Relaxed structures from a DFT study of SiH4 adsorbed on bare GaSb(110)

They can include metastable forms and reference structures, such as a clean host or a free molecule. Learned potentials proposed many of the starting structures, and made any amorphous part.

A slab (Ga30H4Sb30Si), relaxed in r2SCAN+rVV10 with the first 24 atoms held:
65
Lattice="12.9496 0 0 0 12.209 0 0 0 26" pbc="T T F"
Sb 2.157 4.775 5.002
Sb 6.475 4.777 5
Sb 10.793 4.775 5.002
Sb 2.159 10.876 5
Sb 6.475 10.875 5.001
Sb 10.791 10.876 5
Ga 0 3.484 5.759
Ga 4.317 3.487 5.758
Ga 8.633 3.487 5.758
Ga 0 9.585 5.756
Ga 4.316 9.586 5.758
Ga 8.633 9.586 5.758
Sb 0 1.48 7.437
Sb 4.318 1.482 7.436
Sb 8.632 1.482 7.436
Ga 2.156 6.043 7.356
Ga 6.475 6.041 7.355
Ga 10.794 6.043 7.356
Sb 0 7.59 7.443
Sb 4.316 7.584 7.438
Sb 8.634 7.584 7.438
Ga 2.16 12.147 7.351
Ga 6.475 12.145 7.352
Ga 10.789 12.147 7.351
Ga 4.313 3.041 9.578
Ga 8.631 3.034 9.589
Ga 12.947 3.034 9.588
Sb 2.153 4.58 9.589
Sb 6.474 4.579 9.589
Sb 10.789 4.579 9.591
Ga 4.314 9.136 9.59
Ga 8.632 9.14 9.587
Ga 12.946 9.145 9.591
Sb 2.157 10.683 9.586
Sb 6.473 10.68 9.587
Sb 10.787 10.688 9.588
Sb 4.314 1.487 11.712
Sb 8.627 1.483 11.742
Sb 12.948 1.482 11.74
Sb 4.31 7.575 11.738
Sb 8.626 7.589 11.739
Sb 12.947 7.589 11.739
Ga 2.147 6.033 11.831
Ga 6.474 6.037 11.828
Ga 10.787 6.049 11.822
Ga 6.465 12.15 11.816
Ga 2.161 12.151 11.817
Ga 10.787 12.153 11.821
Ga 8.63 3.483 13.427
Ga 12.943 3.485 13.422
Ga 4.306 9.581 13.411
Ga 8.631 9.592 13.417
Ga 12.941 9.594 13.416
Ga 4.311 3.418 13.484
Sb 2.151 4.768 14.177
Sb 6.472 4.772 14.176
Sb 10.787 4.779 14.174
Sb 2.155 10.879 14.171
Sb 6.462 10.873 14.169
Sb 10.786 10.886 14.177
H 4.313 1.93 14.991
Si 4.644 1.96 16.462
H 6.09 1.686 16.607
H 4.3 3.305 16.975
H 3.816 0.915 17.107
